Relaxed structures: amorphous Hf66Ta29Al5 oxide

A learned potential made each cell by melting and quenching, and DFT then relaxed it at 0 K.

A cell of the glass, with its volume free (AlHf21O66Ta9), relaxed in r2SCAN+rVV10:
97
Lattice="10.6237 0 0 0 10.6237 0 0 0 10.6237" pbc="T T T"
O 8.945 9.848 0.219
O 6.244 0.449 0.398
O 4.275 2.544 0.36
O 0.974 1.674 0.574
O 7.272 2.725 0.893
Hf 8.627 7.908 1.02
Hf 0.378 10.404 1.008
Ta 7.939 0.704 1.13
Hf 3.645 9.167 1.066
O 0.808 4.534 1.261
O 4.329 5.994 1.268
Hf 7.606 4.705 1.623
O 9.422 6.11 1.609
O 7.007 6.723 1.643
Ta 2.369 5.651 1.652
O 2.374 7.663 1.671
Hf 5.411 2.171 1.896
O 9.747 0.89 2.239
Hf 0.26 2.665 2.211
O 10.268 8.814 2.247
O 2.024 10.032 2.239
O 4.438 0.187 2.344
O 5.105 8.501 2.334
O 7.814 9.463 2.291
Al 5.425 6.804 2.362
O 9.175 3.736 2.501
O 5.9 4.054 2.611
O 6.934 1.072 2.838
O 3.074 4.405 2.763
O 1.211 6.251 3.169
O 1.745 1.724 3.365
Hf 1.222 8.248 3.511
Hf 6.097 9.916 3.456
Hf 10.01 5.374 3.634
O 4.363 2.216 3.737
Ta 3.129 0.492 3.83
O 0.726 3.844 3.866
O 7.87 5.447 3.948
O 5.068 6.236 4.005
Hf 8.992 9.159 4.007
Hf 4.403 4.171 4.221
O 9.746 7.381 4.23
O 7.018 8.096 4.277
O 2.706 9.356 4.528
O 0.108 9.793 4.733
O 4.965 10.622 4.938
O 10.156 2.005 5.141
Ta 6.772 6.388 5.088
O 7.764 10.396 5.144
Ta 1.339 2.67 5.304
O 2.942 3.799 5.515
O 2.293 0.949 5.649
O 1.36 7.585 5.561
O 10.196 5.248 5.678
O 5.759 4.566 5.796
Hf 1.42 9.627 6.327
O 7.052 1.96 6.388
Hf 9.019 1.104 6.452
O 5.623 8.641 6.612
Hf 6.109 0.026 6.657
O 7.686 6.651 6.683
Ta 0.283 6.516 6.787
O 1.051 3.099 7.147
O 4.655 1.616 7.177
Ta 5.783 3.177 7.209
O 0.174 0.404 7.307
O 10.539 8.415 7.364
O 1.769 5.706 7.598
O 2.906 8.909 7.554
O 8.106 10.244 7.745
O 7.304 4.202 7.898
O 9.229 2.331 8.041
Ta 4.596 8.505 8.197
O 5.51 6.679 8.313
O 4.199 4.179 8.393
O 9.72 6.068 8.351
Ta 2.202 4.01 8.453
Hf 7.578 6.088 8.629
O 5.33 10.204 8.565
O 2.455 2.082 8.871
Hf 9.427 9.178 8.866
Hf 0.347 1.673 9.047
O 6.147 2.277 8.988
Hf 4.285 1.309 9.435
Hf 7.918 2.993 9.5
O 0.565 3.823 9.45
O 0.408 10.279 9.621
O 7.924 7.82 9.662
Hf 4.589 5.741 9.873
O 4.243 7.884 10.086
O 2.504 5.361 10.173
O 8.696 4.734 10.269
O 6.38 5.052 10.272
Hf 10.474 5.622 10.33
O 3.287 10.458 10.3
O 9.148 1.617 10.374
O 10.359 7.652 10.372

A cell of the glass, with its volume free (Al2Hf21O70Ta10), relaxed in r2SCAN+rVV10:
103
Lattice="10.902 0 0 0 10.902 0 0 0 10.902" pbc="T T T"
O 3.087 5.51 0.077
O 8.867 10.547 0.274
O 10.238 4.983 0.435
O 1.301 7.371 0.364
Ta 2.594 9.075 0.374
O 9.99 2.359 0.814
Hf 7.603 7.546 1.024
Al 2.927 1.093 1.2
O 4.247 2.237 1.239
O 0.884 9.723 1.225
Hf 10.532 0.408 1.31
Hf 6.263 3.007 1.282
O 9.681 7.807 1.334
O 3.55 10.417 1.267
O 6.809 9.326 1.377
O 3.527 7.931 1.717
O 1.345 1.554 1.839
Hf 0.554 3.55 1.77
O 6.611 0.864 1.889
Hf 2.368 6.229 1.862
O 2.609 4.042 2.099
O 7.924 3.307 2.333
O 5.292 4.27 2.58
O 0.623 5.471 2.572
O 7.293 6.783 2.782
Hf 10.75 8.591 3.067
O 10.121 10.562 3.128
O 1.576 7.766 3.236
Ta 6.613 10.286 3.27
O 10.308 3.406 3.433
O 3.517 6.118 3.558
O 5.282 9.085 3.568
Ta 3.811 4.139 3.687
Hf 3.483 8.264 3.894
O 9.941 7.041 4.047
Ta 8.353 3.225 4.119
O 8.089 9.274 4.071
O 4.071 2.352 4.206
Hf 10.836 5.144 4.479
O 6.028 0.542 4.624
Hf 8.002 7.03 4.604
O 2.577 9.881 4.56
O 8.699 1.451 4.656
O 6.576 3.147 4.698
O 1.801 4.047 4.743
O 8.692 5.057 4.731
O 10.869 9.091 5.29
Hf 9.487 10.672 5.31
O 0.486 0.938 5.506
O 4.364 4.598 5.613
Ta 5.346 2.023 5.736
O 3.906 7.562 5.803
O 6.532 6.487 5.864
Hf 1.529 2.6 6.126
O 10.382 3.561 6.054
Hf 1.621 10.261 6.204
O 0.08 6.027 6.367
O 7.795 10.228 6.427
O 3.521 2.03 6.581
Ta 4.841 6.107 6.551
O 8.686 7.608 6.879
O 3.491 10.201 7.095
O 5.524 0.623 7.196
O 6.319 2.938 7.156
Hf 10.65 7.829 7.299
O 1.635 8.466 7.302
O 10.193 10.213 7.428
Ta 10.308 4.593 7.674
O 1.672 1.025 7.814
O 5.721 8.279 7.779
Ta 6.614 10.079 7.826
O 1.24 3.594 7.876
O 8.538 5.131 7.952
O 3.635 6.408 8.111
Hf 3.473 8.518 8.152
O 5.918 5.493 8.329
Hf 7.499 6.928 8.438
Hf 3.713 0.838 8.463
O 0.041 6.15 8.818
O 7.882 0.406 8.892
O 4.278 2.855 8.999
Hf 6.279 3.438 9.04
O 9.956 3.187 9.106
O 7.798 8.964 9.138
Ta 9.497 10.209 9.232
Hf 0.864 2.133 9.342
O 10.392 8.483 9.371
O 2.584 9.912 9.521
O 5.32 10.485 9.457
Hf 4.644 6.197 9.933
O 10.868 0.442 9.987
O 3.792 7.983 10.109
O 8.616 6.719 10.165
O 2.648 1.459 10.3
O 6.335 1.866 10.422
O 6.291 7.076 10.492
O 7.618 3.914 10.61
Ta 10.476 6.779 10.646
O 1.356 3.544 10.703
Al 9.281 3.618 10.697
O 5.27 4.349 10.736
Hf 3.404 3.466 10.788
Hf 6.807 10.889 10.851

A cell of the glass, with its volume free (AlHf21O66Ta9), relaxed in r2SCAN+rVV10:
97
Lattice="10.6641 0 0 0 10.6641 0 0 0 10.6641" pbc="T T T"
O 1.791 3.037 0
Hf 0.672 6.904 0.065
O 6.908 1.4 0.154
Al 6.601 7.486 0.161
O 4.644 7.562 0.228
O 0.554 0.724 0.471
O 4.431 1.683 0.55
O 10.112 3.279 0.603
O 2.806 9.91 0.602
O 0.196 8.792 0.908
Hf 7.566 10.109 1.165
O 3.848 4.758 1.445
O 6.053 6.148 1.367
O 7.633 8.186 1.425
O 2.321 7.164 1.461
Ta 6.04 4.287 1.719
O 0.056 5.875 1.723
O 8.769 1.156 1.763
O 2.415 1.349 1.838
O 7.851 4.067 1.787
Ta 0.722 2.418 1.957
O 5.73 10.375 2.005
Ta 4.159 6.687 2.101
Hf 1.464 9.987 2.197
Hf 4.359 1.135 2.503
O 5.18 2.946 2.819
O 1.819 3.652 2.791
Hf 9.341 4.921 2.966
O 0.419 0.812 3.133
O 4.818 8.072 3.054
O 9.956 3.012 3.257
Hf 1.107 6.785 3.252
O 5.299 5.291 3.448
O 7.908 9.982 3.39
O 3.253 10.241 3.396
O 9.608 7.246 3.515
O 2.959 6.042 3.645
O 1.206 8.669 3.64
Hf 9.15 1.027 3.922
Hf 3.558 4.042 3.875
Hf 5.967 9.47 3.869
O 3.214 1.976 4.28
O 5.401 0.691 4.446
O 8.044 5.089 4.364
O 0.259 5.271 4.426
Ta 8.899 8.392 4.771
O 6.981 7.892 4.856
O 9.71 10.078 5.041
Ta 3.327 0.295 5.219
O 7.811 1.872 5.158
Hf 6.373 5.235 5.309
O 4.439 9.298 5.512
O 5.127 3.658 5.563
O 2.568 4.209 5.699
O 10.44 2.172 5.851
Hf 0.546 4.03 5.939
O 1.699 0.255 6.138
O 5.077 6.532 6.062
Hf 6.328 1.332 6.279
O 9.412 7.503 6.334
O 6.792 9.977 6.392
O 4.199 1.309 6.669
Ta 5.589 8.201 6.661
Hf 3.778 3.326 7.148
O 7.42 5.213 7.128
Ta 0.435 1.133 7.349
O 10.292 4.906 7.467
O 1.515 3.011 7.681
O 7.218 7.865 7.665
O 9.84 10.479 7.76
O 5.83 2.801 7.877
Hf 8.895 6.541 8.074
O 4.41 8.275 8.057
O 6.898 0.766 8.322
Hf 7.908 9.646 8.395
O 4.37 4.85 8.455
O 1.574 0.29 8.782
Hf 6.515 4.595 8.82
O 10.129 2.107 8.934
O 3.667 2.476 9.08
O 9.473 8.278 9.084
O 4.353 0.022 9.328
Hf 0.278 4.023 9.318
O 1.632 8.26 9.443
Ta 5.502 1.527 9.491
O 8.026 3.409 9.542
O 7.232 6.277 9.625
O 9.96 5.767 9.749
O 1.838 5.399 9.796
Hf 3.57 8.783 9.768
Hf 0.127 9.792 9.768
O 6.731 9.172 9.991
O 8.876 10.644 10.121
Hf 3.431 4.234 10.23
Hf 2.593 1.126 10.387
Ta 8.826 1.98 10.522
O 5.595 3.789 10.53

A cell of the glass, with its volume free (Al3Hf21O69Ta9), relaxed in r2SCAN+rVV10:
102
Lattice="10.743 0 0 0 10.743 0 0 0 10.743" pbc="T T T"
O 5.752 9.749 0.073
O 3.28 8.937 0.182
O 5.74 6.653 0.314
O 8.617 0.685 0.566
O 8.866 5.26 0.635
Hf 6.707 0.789 0.804
O 3.127 6.375 0.777
O 8.084 8.804 0.759
Al 9.506 9.958 0.802
O 1.196 4.986 0.875
O 0.489 10.73 0.859
Hf 7.739 6.812 1.173
O 0.401 8.113 1.23
Hf 3.927 2.6 1.373
Hf 4.526 7.831 1.419
O 8.229 3.017 1.621
O 0.597 2.279 1.662
Hf 10.312 3.975 1.717
O 5.718 2.121 2.289
Ta 2.347 5.512 2.402
O 3.131 1.133 2.623
O 3.502 4.072 2.636
O 6.613 5.106 2.626
O 6.377 7.68 2.607
O 9.629 9.796 2.617
O 6.629 10.51 2.576
O 9.031 7.324 2.684
Hf 1.096 0.64 2.769
O 4.185 9.253 2.787
O 1.564 9.467 3.027
O 4.002 6.647 3.091
Ta 7.478 3.51 3.31
O 0.893 4.491 3.294
O 1.619 7.013 3.347
Ta 0.01 8.238 3.402
Hf 7.787 9.021 3.397
Hf 4.857 0.3 3.511
O 9.234 4.202 3.595
O 10.737 0.993 4.3
Hf 5.729 6.147 4.266
Hf 3.034 8.324 4.301
O 7.577 1.993 4.541
O 10.329 6.485 4.737
Al 10.673 4.666 4.775
O 9.422 8.853 4.793
O 7.356 7.349 4.995
O 6.776 10.005 5.008
O 3.606 10.166 4.967
O 6.852 4.521 5.055
O 5.099 1.475 5.18
O 4.862 7.817 5.18
O 1.173 8.65 5.221
O 4.207 5.176 5.466
O 10.174 3.283 5.909
O 2.041 1.669 6.041
Ta 9.091 7.294 5.976
Ta 6.939 1.059 6.093
O 1.304 4.795 6.084
Hf 0.109 1.362 6.201
Hf 3.669 0.746 6.483
O 2.75 7.166 6.536
Hf 6.049 8.666 6.526
O 8.736 0.595 6.799
Ta 2.987 5.306 6.845
O 9.073 5.533 6.752
Hf 7.299 4.518 7.05
O 7.984 8.6 7.098
O 5.758 10.613 7.136
O 6.474 2.595 7.239
O 6.31 6.359 7.174
Hf 1.546 8.647 7.222
O 0.322 10.395 7.348
O 10.243 8.015 7.39
O 3.225 9.752 7.612
Hf 10.662 4.091 7.74
O 3.73 3.931 8.04
Ta 9.306 9.754 8.017
O 0.414 2.238 8.263
O 8.743 3.718 8.314
O 4.072 1.308 8.369
O 1.404 5.13 8.592
O 5.578 8.47 8.651
O 3.919 6.221 8.846
O 7.812 10.223 9.049
Hf 5.114 2.816 9.111
O 6.51 4.644 9.05
Ta 5.782 6.51 9.07
O 1.472 7.959 9.134
Hf 4.078 10.308 9.495
O 7.607 7.207 9.669
O 2.086 0.055 9.793
O 10.176 9.57 9.777
Al 7.066 8.916 9.927
O 6.841 2.26 10.069
Hf 2.726 4.919 10.067
Hf 8.219 3.664 10.247
Hf 0.81 1.689 10.285
O 10.152 3.227 10.429
O 2.369 2.841 10.551
Ta 1.327 9.038 10.626
O 4.659 1.238 10.718
O 4.527 3.992 10.689

A cell of the glass, with its volume free (AlHf21O66Ta9), relaxed in r2SCAN+rVV10:
97
Lattice="10.6518 0 0 0 10.6518 0 0 0 10.6518" pbc="T T T"
O 5.153 3.294 0.112
O 0.714 9.723 0.24
Al 7.194 9.2 0.286
O 3.268 5.888 0.351
O 0.753 6.915 0.446
O 8.056 4.953 0.608
O 3.298 8.628 0.8
O 0.017 4.107 0.986
Ta 7.202 6.494 1.033
O 5.771 8.373 1.019
O 2.522 3.492 1.09
Ta 4.23 4.418 1.189
Hf 9.938 0.425 1.336
O 3.205 0.4 1.442
O 8.347 9.801 1.43
O 5.991 0.617 1.518
O 8.933 2.267 1.664
Hf 1.372 8.317 1.869
O 5.651 5.521 1.975
O 0.77 1.477 2.16
Hf 4.587 9.549 2.332
O 8.198 7.304 2.492
O 10.454 9.282 2.619
Hf 2.704 1.958 2.664
Hf 10.392 3.286 2.791
O 4.261 3.354 2.879
O 1.575 6.795 3.146
O 2.709 9.122 3.203
O 6.747 3.136 3.269
O 9.67 5.084 3.298
Ta 8.634 9.102 3.387
O 8.665 0.521 3.463
Hf 6.682 1.172 3.451
O 6.741 9.524 3.616
O 1.577 3.453 3.678
O 4.699 0.461 3.806
O 4.716 8.05 3.879
Ta 5.557 4.444 4.076
O 4 5.615 4.175
O 6.776 5.932 4.332
Ta 2.905 7.21 4.397
O 2.378 1.137 4.527
O 10.02 2.532 4.642
Ta 8.721 5.845 4.642
O 8.17 7.827 4.908
O 9.647 9.634 5.104
Hf 6.162 7.913 5.286
Ta 3.552 10.412 5.373
Hf 9.157 0.96 5.521
O 7.185 1.479 5.487
Hf 1.271 2.67 5.526
O 5.819 3.733 5.737
O 2.712 8.808 5.681
O 8.533 4.474 5.871
O 2.217 6.387 5.913
O 9.951 6.618 5.926
O 5.339 9.679 6.061
O 0.43 1.063 6.457
O 2.99 3.265 6.516
O 5.473 6.487 6.533
O 0.659 4.257 6.687
Hf 9.208 8.474 6.821
O 3.387 0.648 6.956
Hf 7.085 2.866 7.208
O 7.238 8.249 7.172
O 8.486 10.446 7.315
O 9.001 2.24 7.371
Hf 2.471 5.108 7.363
Hf 9.705 5.171 7.534
Hf 6.443 10.035 7.789
O 5.835 1.395 7.925
O 5.073 3.886 8.14
O 7.574 4.933 8.056
O 10.612 9.418 8.126
Hf 3.572 2.233 8.215
Ta 5.78 5.597 8.161
Hf 10.366 0.773 8.301
O 9.573 7.083 8.333
O 3.847 6.337 8.463
O 1.221 6.078 8.652
O 1.678 1.093 8.979
O 5.154 8.823 8.958
O 2.5 3.785 9.051
O 10.253 4.197 9.227
O 2.502 8.565 9.179
Hf 0.546 7.863 9.331
O 7.411 2.678 9.502
O 4.176 0.919 9.721
O 7.027 10.43 9.732
Ta 4.165 7.598 9.934
O 5.785 6.285 10.003
O 9.786 1.304 10.158
Hf 2.566 10.421 10.216
Hf 6.019 1.486 10.316
Hf 1.383 4.855 10.438
O 7.949 7.699 10.447
Hf 9.018 3.307 10.531

A cell of the glass, with its volume free (AlHf21O66Ta9), relaxed in r2SCAN+rVV10:
97
Lattice="10.7385 0 0 0 10.7385 0 0 0 10.7385" pbc="T T T"
Hf 2.862 1.973 0.021
O 8.153 9.64 0.198
O 4.363 0.563 0.45
O 3.352 3.818 0.487
O 0.218 10.56 0.548
Hf 10.424 5.972 0.685
Hf 5.556 7.382 0.654
Ta 1.271 8.892 0.656
O 1.55 6.987 0.819
O 5.783 3.872 1.17
O 6.928 1.258 1.295
Hf 2.831 5.539 1.375
O 5.464 9.307 1.404
O 0.936 4.609 1.675
O 7.047 6.701 1.744
O 10.322 8.085 1.661
O 2.176 1.352 1.86
O 2.273 9.401 2.176
O 4.229 6.84 2.269
Hf 3.965 10.447 2.299
Ta 6.167 2.534 2.389
O 9.533 5.548 2.559
O 4.538 1.583 2.905
O 10.234 10.468 3.061
O 7.459 3.754 3.249
Hf 7.666 5.755 3.29
O 8.094 9.52 3.289
Hf 0.955 1.065 3.397
Ta 9.876 8.5 3.437
O 2.637 5.191 3.463
Hf 0.57 4.848 3.631
O 10.037 2.247 3.752
O 4.957 9.553 3.948
O 6.995 1.504 4.056
O 0.445 6.813 4.08
Hf 8.785 0.636 4.3
O 5.201 3.409 4.313
Hf 4.033 6.46 4.252
O 6.042 6.866 4.256
O 2.642 0.296 4.374
O 8.549 7.328 4.473
Hf 6.716 8.733 4.541
O 1.597 2.842 4.59
Hf 3.613 2.182 4.757
O 0.295 9.051 4.829
O 2.941 7.941 4.971
Ta 6.873 3.184 5.269
O 10.13 4.564 5.327
O 7.507 4.956 5.488
O 10.588 0.697 5.616
Al 1.202 7.599 5.637
Hf 3.742 9.702 5.688
O 4.656 0.804 5.799
O 4.195 5.213 5.801
O 8.301 9.903 5.765
O 8.442 2.183 5.983
Hf 10.543 2.713 6.067
Hf 9.113 6.125 6.295
O 5.733 8.877 6.337
O 1.735 6.093 6.443
O 3.412 2.772 6.696
O 10.31 7.638 6.668
Hf 10.201 9.702 6.728
O 6.12 2.628 6.939
O 1.675 9.144 6.853
Ta 2.858 4.698 7.015
O 1.13 3.633 7.437
O 7.673 6.941 7.686
O 3.81 10.05 7.704
Hf 4.483 1.324 7.83
O 9.458 5.095 7.934
O 9.699 2.6 7.968
Hf 6.902 8.84 7.976
Hf 7.749 2.142 8.226
O 0.235 0.107 8.281
O 8.777 9.506 8.276
O 3.784 4.984 8.525
O 6.347 0.423 8.582
Ta 1.972 9.954 8.613
O 2.632 1.005 8.917
O 7.112 3.805 9.101
Ta 0.114 3.787 9.182
Ta 8.14 5.627 9.296
O 4.61 2.51 9.443
O 0.428 8.799 9.556
O 5.971 8.69 9.681
O 8.629 1.175 9.767
O 0.89 5.365 9.757
Hf 5.078 4.411 10.017
O 6.41 6.044 9.961
Ta 9.577 10.307 9.968
O 0.972 2.549 10.218
O 2.779 9.254 10.221
O 9.026 6.914 10.272
O 9.347 4.392 10.414
O 4.125 6.167 10.685
Hf 6.298 10.566 10.73
